Relaxed crystal structures

TlThF5 (Cmcm), relaxed in r2SCAN:
{"group": "Cmcm", "cell": {"a": 3.736, "b": 16.058, "c": 7.828}, "sites": [["Th", "4c", 0, 0.0796, 0.25], ["Tl", "4c", 0, 0.8308, 0.25], ["F", "4a", 0, 0, 0], ["F", "4c", 0, 0.2219, 0.25], ["F", "4c", 0, 0.4874, 0.25], ["F", "8f", 0, 0.6279, 0.0792]]}

TlThF5 (P21/m), relaxed in r2SCAN:
{"group": "P2_1/m", "cell": {"a": 8.078, "b": 3.993, "c": 8.748, "beta": 126.8}, "sites": [["Th", "2e", 0.731, 0.25, 0.7768], ["Tl", "2e", 0.2195, 0.75, 0.7322], ["F", "2e", -0.0097, 0.75, 0.8927], ["F", "2e", 0.7085, 0.75, 0.9313], ["F", "2e", 0.5922, 0.75, 0.5898], ["F", "2e", 0.4321, 0.25, 0.7394], ["F", "2e", 0.8679, 0.25, 0.6188]]}

TlThF5 (C2/m), relaxed in r2SCAN:
{"group": "C2/m", "cell": {"a": 16.544, "b": 3.855, "c": 8.226, "beta": 115.96}, "sites": [["Th", "4i", 0.1473, 0, 0.7757], ["Tl", "4i", 0.5874, 0, 0.2377], ["F", "4i", 0.6976, 0, 0.0095], ["F", "4i", 0.7187, 0, 0.7154], ["F", "4i", 0.5563, 0, 0.6853], ["F", "4i", 0.0965, 0, 0.4762], ["F", "4i", 0.0589, 0, 0.9163]]}

TlThF5 (C2/m), relaxed in r2SCAN:
{"group": "C2/m", "cell": {"a": 17.091, "b": 3.874, "c": 8.206, "beta": 117.65}, "sites": [["Th", "4i", 0.1394, 0, 0.7897], ["Tl", "4i", 0.379, 0, 0.6878], ["F", "4i", 0.7541, 0, 0.8914], ["F", "4i", 0.6142, 0, 0.9372], ["F", "4i", 0.592, 0, 0.6066], ["F", "4i", 0.9953, 0, 0.6953], ["F", "4i", 0.1989, 0, 0.5961]]}

TlThF5 (P-1), relaxed in r2SCAN:
{"group": "P-1", "cell": {"a": 3.864, "b": 8.238, "c": 8.446, "alpha": 115.11, "beta": 95.36, "gamma": 98.01}, "sites": [["Tl", "2i", 0.0183, 0.3188, 0.2541], ["Th", "2i", 0.3565, 0.2045, 0.7238], ["F", "2i", 0.0703, 0.6121, 0.182], ["F", "2i", 0.1786, 0.9455, 0.2249], ["F", "2i", 0.2181, 0.8911, 0.5061], ["F", "2i", 0.3883, 0.3955, 0.5984], ["F", "2i", 0.4419, 0.2977, 0.015]]}

Tl3IrF6 (P-3m1), relaxed in r2SCAN:
{"group": "P-3m1", "cell": {"a": 6.127, "c": 6.659}, "sites": [["Ir", "1a", 0, 0, 0], ["Tl", "1b", 0, 0, 0.5], ["Tl", "2d", "1/3", "2/3", 0.8747], ["F", "6i", 0.1596, 0.8404, 0.1646]]}

TlHfF5 (Cmcm), relaxed in r2SCAN:
{"group": "Cmcm", "cell": {"a": 3.354, "b": 15.808, "c": 7.228}, "sites": [["Tl", "4c", 0, 0.1727, 0.25], ["Hf", "4c", 0, 0.9289, 0.25], ["F", "4a", 0, 0, 0], ["F", "4c", 0, 0.5151, 0.25], ["F", "4c", 0, 0.7992, 0.25], ["F", "8f", 0, 0.3842, 0.0784]]}

TlHfF5 (Amm2), relaxed in r2SCAN:
{"group": "Amm2", "cell": {"a": 3.259, "b": 7.686, "c": 8.466}, "sites": [["Hf", "2a", 0, 0, 0], ["Tl", "2b", 0.5, 0, 0.5001], ["F", "2b", 0.5, 0, 0.1584], ["F", "4e", 0.5, 0.1459, 0.885], ["F", "4d", 0, 0.2357, 0.1015]]}
